Relaxed point defects in CuS (Pbca)

Each is one defect in a periodic cell, named by the atoms that it adds and removes. Nearby atoms may have rearranged, and its site needn't be the most stable one. Unless it was free, the lattice is the bulk crystal's, which may come from another functional.

One Cu vacancy (Cu31S32, charge -1), relaxed in r2SCAN+rVV10:
63
Lattice="10.3957 0 0 5.1978 -6.69 -6.9475 5.1978 6.69 -6.9475" pbc="T T T"
S 11.086 0.507 -13.238
S 16.286 0.494 -13.213
Cu 13.199 -0.8 -12.929
Cu 18.4 -0.825 -12.912
Cu 10.696 -0.879 -11.415
Cu 15.825 -0.792 -11.351
S 8.509 0.488 -11.088
S 13.671 0.504 -11.047
S 16.286 -3.833 -9.761
S 12.261 -0.514 -9.779
S 16.29 2.842 -9.765
S 11.064 -3.85 -9.746
S 17.51 -0.488 -9.746
S 11.086 2.84 -9.747
Cu 7.99 -2.542 -9.461
Cu 13.205 -2.524 -9.47
Cu 10.222 0.757 -9.49
Cu 7.984 4.125 -9.47
Cu 15.316 0.832 -9.441
Cu 13.212 4.163 -9.422
Cu 10.645 -2.507 -7.921
Cu 15.847 -2.5 -7.924
Cu 7.6 0.805 -7.899
Cu 10.676 4.136 -7.884
Cu 15.702 4.105 -7.871
S 8.504 -3.847 -7.615
S 13.687 -3.827 -7.62
S 9.728 -0.472 -7.601
S 14.9 -0.485 -7.637
S 13.736 2.809 -7.633
S 8.489 2.851 -7.614
S 7.117 -2.861 -6.274
S 12.316 -2.804 -6.288
S 5.888 0.456 -6.28
S 12.35 3.807 -6.311
S 7.092 3.851 -6.292
Cu 13.115 -0.626 -6.21
S 11.054 0.472 -6.214
Cu 4.986 -4.12 -6.015
Cu 10.219 -4.122 -6.02
Cu 7.977 -0.808 -5.972
Cu 4.974 2.482 -5.972
Cu 10.156 2.515 -5.985
Cu 12.791 -4.164 -4.462
Cu 7.565 2.535 -4.45
Cu 7.619 -4.122 -4.402
Cu 5.417 -0.805 -4.403
Cu 10.585 -0.798 -4.393
Cu 12.794 2.518 -4.447
S 3.291 0.465 -4.172
S 4.5 3.81 -4.152
S 9.725 3.847 -4.158
S 4.523 -2.868 -4.128
S 9.719 -2.855 -4.14
S 8.461 0.502 -4.115
S 7.082 -0.498 -2.782
S 12.306 -0.515 -2.822
Cu 4.923 0.812 -2.491
Cu 10.139 0.845 -2.505
Cu 2.415 0.802 -0.986
Cu 7.611 0.806 -0.934
S 9.717 -0.47 -0.677
S 4.525 -0.517 -0.646

One Cu vacancy (Cu31S32, charge -3), loosely relaxed in r2SCAN+rVV10:
63
Lattice="10.3957 0 0 5.1978 -6.69 -6.9475 5.1978 6.69 -6.9475" pbc="T T T"
S 11.023 0.5 -13.236
S 16.354 0.507 -13.242
Cu 18.385 -0.838 -12.912
Cu 10.743 -0.93 -11.461
Cu 16.07 -0.795 -11.357
S 8.558 0.481 -11.062
S 13.62 0.6 -11.071
S 11.067 -3.822 -9.754
S 12.282 -0.526 -9.819
S 16.285 2.82 -9.768
S 17.563 -0.546 -9.705
S 11.071 2.846 -9.734
Cu 7.983 -2.626 -9.488
Cu 13.551 -2.436 -9.505
Cu 10.28 0.741 -9.5
Cu 15.244 0.841 -9.489
Cu 8.038 4.034 -9.51
S 16.562 -4.205 -9.329
Cu 13.212 4.226 -9.339
Cu 15.882 -2.425 -8.178
Cu 10.628 -2.5 -7.914
Cu 7.54 0.808 -7.918
Cu 15.638 4.106 -7.896
Cu 10.692 4.118 -7.847
S 13.701 -3.782 -7.673
S 14.891 -0.502 -7.675
S 9.755 -0.454 -7.599
S 8.429 2.825 -7.619
S 13.718 2.775 -7.618
S 8.657 -3.847 -7.484
S 6.951 3.857 -6.403
S 12.332 -2.779 -6.293
S 5.87 0.428 -6.284
S 12.35 3.768 -6.256
S 7.191 -2.854 -6.24
Cu 13.138 -0.621 -6.189
S 11.05 0.475 -6.16
Cu 5.035 -4.066 -6.114
Cu 10.34 -4.097 -5.976
Cu 8.012 -0.791 -6.034
Cu 5.005 2.474 -5.982
Cu 8.338 5.708 -5.931
Cu 10.118 2.456 -5.816
Cu 12.768 -4.21 -4.507
S 9.493 4.151 -4.517
Cu 5.312 -0.794 -4.392
Cu 12.382 2.44 -4.394
Cu 7.597 2.625 -4.41
Cu 7.6 -4.041 -4.336
Cu 10.618 -0.775 -4.285
S 4.53 -2.899 -4.168
S 8.381 0.529 -4.181
S 4.495 3.79 -4.153
S 9.712 -2.839 -4.114
S 3.254 0.466 -4.142
S 12.361 -0.636 -2.792
S 7.011 -0.499 -2.828
Cu 4.871 0.876 -2.481
Cu 9.796 0.94 -2.507
Cu 2.204 0.89 -0.957
Cu 7.61 0.852 -0.971
S 4.579 -0.51 -0.673
S 9.641 -0.472 -0.675

One interstitial Cu atom (Cu33S32, charge +1), relaxed in r2SCAN+rVV10:
65
Lattice="10.3957 0 0 5.1978 -6.69 -6.9475 5.1978 6.69 -6.9475" pbc="T T T"
S 16.309 0.491 -13.233
Cu 13.12 -0.646 -13.124
S 10.924 0.428 -13.039
Cu 18.301 -0.83 -12.924
Cu 15.758 -0.781 -11.353
Cu 10.528 -0.819 -11.188
S 13.662 0.517 -11.131
S 8.423 0.43 -11.038
S 12.302 -0.486 -9.79
S 16.224 2.829 -9.76
S 16.284 -3.856 -9.719
S 17.404 -0.465 -9.685
S 11.025 2.828 -9.696
Cu 13.161 -2.52 -9.489
Cu 15.265 0.819 -9.46
Cu 7.828 4.054 -9.463
Cu 10 0.877 -9.39
Cu 13.265 4.248 -9.313
Cu 7.715 -2.459 -9.081
Cu 10.731 -2.545 -8.027
Cu 12.866 0.835 -7.987
Cu 15.866 4.219 -7.984
S 8.794 -3.939 -7.82
Cu 7.635 0.794 -7.832
Cu 10.719 4.081 -7.836
Cu 15.854 -2.641 -7.709
S 13.696 -3.805 -7.634
S 9.801 -0.514 -7.639
S 14.894 -0.487 -7.605
S 8.504 2.851 -7.589
S 13.701 2.866 -7.577
Cu 7.002 -4.565 -6.709
S 12.283 -2.853 -6.288
S 11.154 0.522 -6.323
S 5.856 0.567 -6.347
S 7.114 3.891 -6.304
S 12.32 3.785 -6.19
Cu 13.157 -0.802 -6.067
Cu 5.072 2.613 -6.074
Cu 10.203 -4.127 -6.035
Cu 8.324 -0.861 -5.986
Cu 10.154 2.526 -5.941
Cu 4.641 -4.312 -5.792
S 6.818 -2.454 -5.838
Cu 5.418 -0.993 -4.637
Cu 12.721 -4.24 -4.491
Cu 10.603 -0.809 -4.504
Cu 7.722 2.57 -4.475
Cu 7.594 -4.062 -4.296
S 9.693 -2.86 -4.174
S 3.334 0.446 -4.203
S 8.516 0.502 -4.162
Cu 12.92 2.614 -4.224
S 4.549 3.786 -4.195
S 9.727 3.847 -4.094
S 4.366 -2.908 -3.986
S 12.273 -0.549 -2.903
S 5.961 2.816 -2.948
S 7.123 -0.476 -2.799
Cu 5.101 0.668 -2.698
Cu 10.197 0.765 -2.524
Cu 2.954 0.735 -1.434
Cu 7.675 0.818 -0.969
S 9.722 -0.483 -0.661
S 4.593 -0.605 -0.629

One interstitial Cu atom (Cu33S32, charge -1), loosely relaxed in r2SCAN+rVV10:
65
Lattice="10.3957 0 0 5.1978 -6.69 -6.9475 5.1978 6.69 -6.9475" pbc="T T T"
Cu 14.583 0.138 -13.173
S 11.052 0.504 -13.219
Cu 18.418 -0.838 -12.881
S 16.691 0.826 -12.939
Cu 12.9 -1.174 -11.838
Cu 16.153 -0.882 -11.465
Cu 10.459 -0.835 -11.372
S 13.893 0.741 -11.212
S 8.644 0.505 -10.919
S 16.326 -3.837 -9.777
S 11.067 2.845 -9.762
S 16.352 2.897 -9.797
S 10.925 -3.964 -9.733
S 17.575 -0.474 -9.672
Cu 13.448 -2.576 -9.612
Cu 15.467 0.785 -9.568
S 11.981 -0.877 -9.53
Cu 7.944 -2.553 -9.392
Cu 13.397 4.27 -9.387
Cu 10.264 0.819 -9.348
Cu 8.007 4.296 -9.317
Cu 13.047 0.877 -8.576
Cu 10.821 -2.291 -8.083
Cu 11.047 4.293 -8.016
Cu 15.814 -2.537 -7.921
Cu 15.816 4.185 -7.941
Cu 7.525 0.81 -7.788
S 13.697 -3.789 -7.669
S 14.905 -0.491 -7.669
S 13.781 2.792 -7.655
S 8.44 -3.885 -7.602
S 9.581 -0.431 -7.487
S 8.402 2.824 -7.538
S 12.346 -2.704 -6.361
S 7.053 -2.897 -6.261
Cu 13.035 -0.531 -6.307
S 12.365 3.806 -6.293
Cu 10.22 -3.89 -6.221
S 5.832 0.437 -6.239
S 10.976 0.533 -6.218
S 7.015 3.815 -6.197
Cu 10.162 2.657 -6.133
Cu 4.897 -4.158 -5.973
Cu 4.999 2.502 -6.002
Cu 7.907 -0.861 -5.895
Cu 12.832 -4.164 -4.496
Cu 5.489 -0.872 -4.418
Cu 10.46 -0.732 -4.411
Cu 7.295 2.426 -4.392
Cu 12.801 2.535 -4.418
Cu 7.543 -4.041 -4.323
S 9.749 -2.821 -4.175
S 13.569 0.455 -4.248
S 9.837 3.905 -4.224
S 4.46 -2.848 -4.117
S 8.449 0.54 -4.118
S 4.407 3.767 -4.134
S 12.133 -0.441 -2.919
S 7.098 -0.492 -2.734
Cu 4.763 0.781 -2.58
Cu 10.111 0.888 -2.477
S 4.296 -0.846 -1.17
Cu 2.323 0.752 -0.936
Cu 7.564 0.817 -0.915
S 9.689 -0.468 -0.658

One interstitial Cu atom (Cu33S32, charge -3), loosely relaxed in r2SCAN+rVV10:
65
Lattice="10.3957 0 0 5.1978 -6.69 -6.9475 5.1978 6.69 -6.9475" pbc="T T T"
S 16.305 0.496 -13.232
Cu 13.281 -0.708 -13.023
S 11.246 0.727 -12.691
Cu 15.858 -0.824 -11.383
Cu 10.661 -0.824 -11.183
S 8.483 0.433 -11.173
S 13.838 0.513 -11.026
S 11.263 -3.814 -9.918
S 16.314 2.814 -9.802
S 16.285 -3.856 -9.718
S 12.425 -0.5 -9.726
S 17.469 -0.526 -9.715
S 10.99 2.805 -9.731
Cu 13.251 -2.544 -9.544
Cu 7.925 4.096 -9.482
Cu 15.451 0.771 -9.449
Cu 9.935 0.874 -9.422
Cu 7.704 -2.477 -8.923
S 8.897 -4.147 -8.074
Cu 16.148 4.233 -7.993
Cu 12.869 0.747 -7.878
Cu 7.589 0.847 -7.9
Cu 10.839 4.183 -7.942
Cu 10.557 -2.614 -7.796
S 13.681 -3.819 -7.68
Cu 15.877 -2.596 -7.651
S 9.851 -0.486 -7.659
S 14.946 -0.46 -7.57
S 8.587 2.843 -7.615
S 13.668 2.795 -7.633
Cu 7.165 -4.377 -6.8
S 12.289 -2.816 -6.304
S 11.178 0.533 -6.283
S 5.893 0.638 -6.329
S 7.218 3.881 -6.295
Cu 5.012 2.66 -6.177
S 12.387 3.836 -6.234
Cu 8.363 -0.871 -6.105
Cu 13.469 5.854 -6.088
Cu 9.78 -4.324 -5.961
Cu 10.274 2.577 -6.025
Cu 4.582 -4.319 -5.9
Cu 13.284 -0.843 -5.934
S 6.855 -2.39 -5.791
Cu 12.722 -4.232 -4.507
Cu 5.327 -0.836 -4.456
Cu 10.657 -0.815 -4.458
Cu 7.69 2.534 -4.506
Cu 7.55 -4.103 -4.279
S 4.648 3.818 -4.251
S 9.716 -2.866 -4.206
S 8.449 0.473 -4.227
Cu 12.964 2.698 -4.19
S 9.777 3.844 -4.168
S 4.36 -2.911 -4.051
S 3.325 0.528 -4.136
S 6.956 -0.464 -2.929
S 12.28 -0.549 -2.869
Cu 9.922 0.947 -2.538
Cu 8.268 -2.329 -2.446
Cu 4.838 0.874 -2.45
S 9.457 -0.776 -1.077
Cu 7.559 0.831 -1.023
Cu 1.209 0.092 -0.889
S 4.599 -0.588 -0.657

One interstitial Cu atom (Cu33S32, charge -2, atomic moments summing to 0.9 μB), loosely relaxed in r2SCAN+rVV10:
65
Lattice="10.3957 0 0 5.1978 -6.69 -6.9475 5.1978 6.69 -6.9475" pbc="T T T"
S 16.315 0.475 -13.238
Cu 18.6 -0.824 -13.032
Cu 13.275 -0.7 -13.032
S 11.173 0.738 -12.724
Cu 15.841 -0.825 -11.382
Cu 10.654 -0.809 -11.187
S 8.457 0.416 -11.131
S 13.818 0.51 -11.028
S 11.246 -3.795 -9.926
S 16.31 2.815 -9.793
S 16.272 -3.86 -9.718
S 12.412 -0.489 -9.731
S 17.47 -0.52 -9.711
S 11.006 2.815 -9.731
Cu 13.254 -2.528 -9.542
Cu 7.927 4.098 -9.48
Cu 15.434 0.773 -9.447
Cu 9.931 0.896 -9.408
Cu 7.763 -2.492 -9.002
S 8.906 -4.161 -8.075
Cu 16.115 4.215 -7.984
Cu 12.872 0.747 -7.882
Cu 7.593 0.839 -7.878
Cu 10.83 4.175 -7.936
Cu 10.554 -2.603 -7.795
S 13.665 -3.803 -7.687
Cu 15.936 -2.614 -7.708
S 9.84 -0.48 -7.653
S 14.946 -0.484 -7.577
S 8.579 2.845 -7.611
S 13.681 2.787 -7.617
Cu 7.239 -4.466 -6.753
S 12.286 -2.824 -6.299
S 11.173 0.529 -6.281
S 5.883 0.601 -6.313
S 7.201 3.891 -6.3
Cu 5.036 2.644 -6.15
S 12.385 3.819 -6.235
Cu 8.355 -0.872 -6.082
Cu 9.838 -4.31 -5.969
Cu 10.264 2.573 -6.022
Cu 4.581 -4.253 -5.923
Cu 13.272 -0.834 -5.94
S 6.877 -2.441 -5.839
Cu 12.731 -4.238 -4.498
Cu 5.348 -0.84 -4.466
Cu 10.652 -0.819 -4.459
Cu 7.692 2.549 -4.509
Cu 7.585 -4.071 -4.247
S 9.735 -2.874 -4.199
S 8.434 0.479 -4.224
Cu 12.941 2.699 -4.222
S 4.635 3.832 -4.249
S 9.771 3.836 -4.163
S 3.311 0.539 -4.12
S 4.376 -2.902 -4.047
S 6.959 -0.471 -2.919
S 12.287 -0.547 -2.878
Cu 9.912 0.931 -2.55
Cu 8.276 -2.324 -2.423
Cu 4.891 0.917 -2.45
S 9.449 -0.773 -1.063
Cu 7.564 0.845 -1.022
Cu 1.203 0.103 -0.898
S 4.596 -0.585 -0.661

One interstitial S atom (Cu32S33, charge +2), loosely relaxed in r2SCAN+rVV10:
65
Lattice="10.3957 0 0 5.1978 -6.69 -6.9475 5.1978 6.69 -6.9475" pbc="T T T"
S 16.41 0.387 -13.294
S 10.913 0.535 -13.282
Cu 18.363 -0.875 -12.856
S 13.561 1.223 -12.22
Cu 10.958 -0.855 -11.475
Cu 15.954 -0.912 -11.425
S 8.499 0.523 -11.082
S 14.15 0.295 -10.577
S 11.098 -3.803 -9.786
S 16.246 -3.849 -9.755
Cu 7.995 -2.572 -9.717
S 12.368 -0.512 -9.685
S 17.537 -0.489 -9.745
S 11.033 2.867 -9.721
S 16.35 3.002 -9.703
Cu 10.249 0.757 -9.602
Cu 13.118 4.051 -9.622
Cu 13.121 -2.628 -9.52
Cu 7.934 4.173 -9.487
Cu 15.757 0.936 -9.165
Cu 7.228 -5.608 -8.048
Cu 15.64 -2.567 -7.879
S 8.417 -3.73 -7.806
Cu 10.48 -2.64 -7.822
Cu 7.64 0.791 -7.826
Cu 12.917 0.768 -7.762
Cu 10.603 4.1 -7.834
Cu 15.765 4.15 -7.791
S 9.769 -0.468 -7.707
S 13.705 2.883 -7.682
S 13.625 -3.836 -7.632
S 8.51 2.867 -7.638
S 14.892 -0.472 -7.499
S 7.09 -2.636 -6.521
Cu 7.924 5.965 -6.407
S 12.195 -2.865 -6.31
S 11.115 0.502 -6.348
S 12.313 3.795 -6.321
S 7.128 3.897 -6.324
S 5.886 0.556 -6.237
Cu 8.213 -0.82 -5.972
Cu 10.116 2.464 -5.955
Cu 4.698 -4.2 -5.901
Cu 13.156 -0.883 -5.852
Cu 4.87 2.513 -5.906
Cu 10.306 -4.264 -5.735
Cu 6.987 -3.876 -4.695
Cu 12.67 2.42 -4.568
Cu 12.765 -4.165 -4.477
Cu 5.424 -0.814 -4.455
Cu 10.746 -0.802 -4.498
Cu 7.617 2.529 -4.531
S 8.503 0.503 -4.169
S 9.692 3.787 -4.17
S 4.583 3.937 -4.172
S 4.436 -2.802 -4.097
S 9.748 -2.746 -4.058
S 3.337 0.53 -4.116
S 7.103 -0.509 -2.877
S 12.33 -0.432 -2.78
Cu 10.157 0.766 -2.557
Cu 5.094 0.822 -2.539
Cu 7.669 0.745 -0.995
S 4.633 -0.503 -0.748
S 9.61 -0.509 -0.693

One interstitial S atom (Cu32S33, charge -2), loosely relaxed in r2SCAN+rVV10:
65
Lattice="10.3957 0 0 5.1978 -6.69 -6.9475 5.1978 6.69 -6.9475" pbc="T T T"
S 10.974 0.539 -13.135
Cu 12.882 -1.236 -11.754
Cu 15.917 -0.729 -11.621
Cu 10.487 -0.811 -11.299
S 13.887 0.768 -11.02
S 8.634 0.506 -10.891
S 11.156 2.78 -9.843
S 16.413 2.964 -9.751
S 10.969 -4.02 -9.687
S 16.371 -3.831 -9.719
S 17.554 -0.47 -9.727
Cu 13.521 -2.484 -9.601
Cu 15.596 0.838 -9.535
Cu 8.099 4.184 -9.462
Cu 8.007 -2.518 -9.407
S 11.91 -0.953 -9.439
Cu 10.258 0.834 -9.325
Cu 13.444 4.262 -9.329
Cu 13.162 0.842 -8.746
Cu 10.693 -2.277 -8.01
Cu 11.156 4.066 -8.034
Cu 15.833 -2.547 -7.88
Cu 15.704 4.181 -7.866
Cu 7.485 -5.812 -7.807
Cu 7.506 0.814 -7.846
S 13.665 -3.768 -7.71
S 8.503 -3.804 -7.589
S 14.938 -0.516 -7.643
S 13.804 2.715 -7.642
S 8.349 2.839 -7.496
S 9.559 -0.361 -7.443
S 9.047 6.248 -6.555
S 12.36 -2.639 -6.38
S 7.09 -2.847 -6.262
Cu 13.073 -0.487 -6.303
S 5.838 0.428 -6.198
S 10.979 0.572 -6.178
S 6.907 3.75 -6.177
S 12.37 3.774 -6.249
Cu 12.969 5.899 -6.21
Cu 10.226 -3.825 -6.115
Cu 10.11 2.672 -6.092
S 11.495 -5.743 -5.997
Cu 4.764 -4.176 -5.99
Cu 7.882 -0.777 -5.904
Cu 4.948 2.464 -5.929
Cu 12.767 -4.228 -4.626
Cu 7.694 -3.976 -4.397
Cu 5.585 -0.904 -4.395
Cu 10.539 -0.697 -4.354
Cu 7.355 2.449 -4.351
Cu 12.855 2.549 -4.372
S 4.526 -2.867 -4.154
S 13.551 0.454 -4.221
S 9.878 3.922 -4.198
S 9.794 -2.767 -4.121
S 8.533 0.57 -4.088
S 4.428 3.78 -4.1
S 7.21 -0.496 -2.78
S 12.194 -0.429 -2.81
Cu 4.761 0.778 -2.609
Cu 10.193 0.881 -2.401
S 4.525 -1.051 -1.417
Cu 7.176 0.984 -1.077
S 9.67 -0.453 -0.608

One interstitial S atom (Cu32S33, charge +1, atomic moments summing to 0.9 μB), loosely relaxed in r2SCAN+rVV10:
65
Lattice="10.3957 0 0 5.1978 -6.69 -6.9475 5.1978 6.69 -6.9475" pbc="T T T"
S 16.393 0.378 -13.289
S 10.896 0.54 -13.294
Cu 18.358 -0.856 -12.887
S 13.545 1.179 -12.218
Cu 10.991 -0.854 -11.487
Cu 15.924 -0.906 -11.406
S 8.496 0.515 -11.09
S 14.148 0.343 -10.522
S 11.091 -3.805 -9.775
S 16.255 -3.841 -9.759
S 17.534 -0.499 -9.751
Cu 8.014 -2.572 -9.705
S 12.368 -0.532 -9.676
S 11.028 2.862 -9.731
S 16.374 3.026 -9.704
Cu 10.253 0.751 -9.612
Cu 13.14 4.043 -9.635
Cu 13.148 -2.641 -9.53
Cu 7.972 4.194 -9.482
Cu 15.795 0.969 -9.142
Cu 7.224 -5.616 -8.035
Cu 15.656 -2.564 -7.876
Cu 10.618 4.093 -7.853
S 8.41 -3.736 -7.794
Cu 10.474 -2.636 -7.818
Cu 7.639 0.784 -7.826
Cu 12.899 0.765 -7.758
Cu 15.762 4.152 -7.785
S 9.762 -0.465 -7.702
S 13.696 2.873 -7.685
S 13.625 -3.834 -7.637
S 8.503 2.861 -7.64
S 14.888 -0.475 -7.502
S 7.092 -2.639 -6.497
Cu 7.945 5.929 -6.411
S 12.197 -2.862 -6.309
S 11.108 0.503 -6.339
S 12.314 3.802 -6.323
S 7.118 3.895 -6.319
S 5.882 0.546 -6.226
Cu 8.217 -0.819 -5.965
Cu 10.107 2.471 -5.97
Cu 4.696 -4.201 -5.903
Cu 4.861 2.508 -5.908
Cu 10.294 -4.267 -5.771
Cu 13.169 -0.89 -5.847
Cu 6.996 -3.913 -4.684
Cu 12.669 2.429 -4.57
Cu 12.773 -4.164 -4.471
Cu 10.746 -0.795 -4.486
Cu 7.604 2.52 -4.535
Cu 5.441 -0.813 -4.433
S 8.498 0.503 -4.165
S 9.688 3.786 -4.177
S 4.591 3.943 -4.176
S 4.436 -2.792 -4.115
S 9.76 -2.746 -4.078
S 3.33 0.537 -4.118
S 7.109 -0.513 -2.871
S 12.329 -0.423 -2.776
Cu 10.148 0.788 -2.563
Cu 5.055 0.837 -2.534
Cu 7.639 0.769 -1.004
S 4.631 -0.52 -0.767
S 9.595 -0.508 -0.711

Cu in place of one S atom (Cu33S31, charge +1), relaxed in r2SCAN+rVV10:
64
Lattice="10.3957 0 0 5.1978 -6.69 -6.9475 5.1978 6.69 -6.9475" pbc="T T T"
S 16.322 0.467 -13.222
Cu 18.412 -0.82 -12.869
Cu 11.517 0.585 -12.939
Cu 15.698 -0.769 -11.365
S 13.331 0.453 -11.449
Cu 10.262 -0.82 -11.181
S 8.412 0.548 -11.035
S 12.207 -0.523 -9.855
S 11.065 -3.882 -9.782
S 16.318 -3.836 -9.839
S 11.033 2.818 -9.755
S 16.22 2.912 -9.803
S 17.392 -0.523 -9.75
Cu 7.939 -2.575 -9.477
Cu 13.161 4.131 -9.51
Cu 13.265 -2.463 -9.444
Cu 7.945 4.143 -9.4
Cu 10.015 0.863 -9.33
Cu 15.578 0.907 -9.206
Cu 12.812 0.888 -8.173
Cu 15.864 -2.42 -8.113
Cu 10.614 -2.562 -7.955
Cu 15.84 4.267 -7.954
Cu 7.589 0.75 -7.924
Cu 10.758 4.149 -7.946
S 13.698 -3.859 -7.625
S 8.531 -3.839 -7.627
S 9.688 -0.544 -7.557
S 14.813 -0.512 -7.626
S 8.479 2.774 -7.641
S 13.72 2.879 -7.649
S 15.127 6.276 -7.174
S 7.059 -2.858 -6.343
S 12.267 -2.857 -6.327
S 5.842 0.44 -6.295
S 7.11 3.74 -6.28
S 12.325 3.825 -6.283
S 11.051 0.44 -6.225
Cu 8.198 5.671 -6.157
Cu 5 -3.831 -6.105
Cu 13.062 -0.733 -6.138
Cu 5.024 2.534 -6.084
Cu 10.223 2.526 -6.075
Cu 10.246 -4.164 -6.005
Cu 7.906 -0.811 -5.985
Cu 7.391 -4.142 -4.518
Cu 5.35 -0.879 -4.487
Cu 12.819 2.477 -4.47
Cu 12.716 -4.094 -4.438
Cu 7.602 2.55 -4.357
S 9.618 -2.859 -4.179
Cu 10.422 -0.619 -4.188
S 3.264 0.421 -4.185
S 8.42 0.462 -4.187
S 4.474 3.728 -4.166
S 9.676 3.808 -4.205
S 4.435 -2.872 -4.102
S 7.127 -0.48 -2.76
S 12.248 -0.532 -2.824
Cu 5 0.733 -2.61
Cu 10.56 0.98 -1.836
Cu 2.719 0.807 -1.186
Cu 7.863 0.715 -0.957
S 4.613 -0.539 -0.714

Cu in place of one S atom (Cu33S31, charge -1), loosely relaxed in r2SCAN+rVV10:
64
Lattice="10.3957 0 0 5.1978 -6.69 -6.9475 5.1978 6.69 -6.9475" pbc="T T T"
Cu 10.77 0.28 -13.598
S 16.21 0.497 -13.192
Cu 12.958 -0.737 -12.957
Cu 18.881 -0.806 -12.939
Cu 12.191 1.527 -12.212
Cu 10.743 -0.641 -11.365
Cu 15.79 -0.752 -11.316
S 8.538 0.498 -11.124
S 13.782 0.495 -10.969
S 16.385 -3.791 -9.772
S 17.507 -0.468 -9.766
S 11.066 -3.817 -9.743
S 12.395 -0.553 -9.689
S 11.054 2.884 -9.699
S 16.32 2.912 -9.743
Cu 13.121 3.986 -9.67
Cu 8.046 -2.486 -9.464
Cu 10.108 0.877 -9.382
Cu 15.405 0.91 -9.378
Cu 8.011 4.201 -9.366
Cu 13.499 -2.465 -9.27
Cu 15.962 -2.438 -7.951
Cu 10.645 -2.52 -7.909
Cu 7.654 0.825 -7.92
Cu 12.61 0.857 -7.907
Cu 10.579 4.212 -7.888
Cu 16.135 4.288 -7.857
S 13.662 -3.972 -7.57
S 8.515 -3.786 -7.589
S 9.69 -0.502 -7.565
S 14.913 -0.495 -7.633
S 13.633 2.804 -7.638
S 8.533 2.856 -7.525
S 12.285 -2.877 -6.281
S 5.893 0.5 -6.304
S 12.344 3.935 -6.313
S 7.075 -2.897 -6.243
S 11.045 0.464 -6.201
S 7.135 3.807 -6.157
Cu 4.96 -4.062 -6.07
Cu 13.187 -0.821 -6.067
Cu 4.942 2.573 -6.076
Cu 7.887 -0.807 -5.958
Cu 10.277 2.558 -5.998
Cu 10.169 -4.121 -5.946
Cu 12.915 2.595 -4.485
Cu 12.829 -4.111 -4.364
Cu 5.308 -0.764 -4.421
Cu 10.473 -0.69 -4.235
S 3.295 0.503 -4.226
Cu 7.683 2.627 -4.219
S 4.553 3.895 -4.152
S 4.498 -2.858 -4.131
S 9.711 -2.834 -4.121
S 8.423 0.496 -4.138
S 9.772 3.826 -4.144
S 6.981 -0.509 -2.891
S 12.331 -0.462 -2.843
Cu 4.971 0.832 -2.473
Cu 10.433 0.938 -2.158
S 9.462 -0.756 -1.074
Cu 2.459 0.876 -1.013
Cu 7.428 0.693 -0.929
S 4.413 -0.467 -0.595

Cu in place of one S atom (Cu33S31, charge -3), loosely relaxed in r2SCAN+rVV10:
64
Lattice="10.3957 0 0 5.1978 -6.69 -6.9475 5.1978 6.69 -6.9475" pbc="T T T"
Cu 11.051 -0.137 -13.362
S 16.373 0.508 -13.296
Cu 13.526 -0.743 -12.899
S 9.245 0.826 -11.817
Cu 16.226 -0.912 -11.517
Cu 18.139 2.532 -11.199
S 13.64 0.52 -11.074
Cu 10.441 -0.905 -11.027
S 16.27 -3.85 -9.771
S 16.305 2.738 -9.822
S 11.311 3.016 -9.762
S 10.969 -3.89 -9.741
S 12.253 -0.475 -9.728
S 17.431 -0.525 -9.65
Cu 15.371 0.64 -9.59
Cu 9.013 0.773 -9.468
Cu 13.26 -2.452 -9.448
Cu 7.835 -2.58 -9.336
Cu 8.278 4.307 -9.349
Cu 6.988 1.206 -7.984
S 8.736 2.584 -7.977
Cu 6.114 4.085 -8.016
Cu 10.821 -2.511 -7.938
Cu 12.623 0.878 -7.909
Cu 15.699 -2.69 -7.757
Cu 10.659 4.075 -7.775
S 13.672 -3.868 -7.731
S 8.47 -3.907 -7.557
S 9.68 -0.647 -7.602
S 14.747 -0.568 -7.594
S 13.691 2.796 -7.594
S 7.049 -2.895 -6.276
S 5.736 0.461 -6.305
S 10.981 0.484 -6.306
S 12.344 -2.956 -6.189
Cu 7.861 -0.692 -6.204
Cu 5.125 2.634 -6.166
S 12.369 3.854 -6.24
Cu 10.202 -4.115 -6.054
Cu 13.049 -0.855 -6.073
Cu 9.756 2.425 -5.971
Cu 13.546 5.778 -6.039
S 6.729 4.416 -5.855
Cu 5.426 -4.412 -5.843
Cu 7.472 2.67 -4.514
Cu 7.745 -4.062 -4.355
Cu 5.381 -0.676 -4.381
Cu 12.718 2.484 -4.425
S 8.41 0.596 -4.349
S 9.739 -2.816 -4.173
Cu 10.457 -0.622 -4.24
S 3.211 0.441 -4.213
S 9.703 3.903 -4.229
S 4.667 -2.736 -4.063
S 4.295 3.735 -3.999
S 7.076 -0.333 -2.947
S 12.291 -0.564 -2.828
Cu 8.084 -2.374 -2.473
Cu 4.817 0.813 -2.495
Cu 10.312 1.19 -1.598
S 9.601 -0.825 -1.083
Cu 7.678 0.733 -0.977
Cu 2.416 0.783 -1.049
S 4.577 -0.53 -0.697
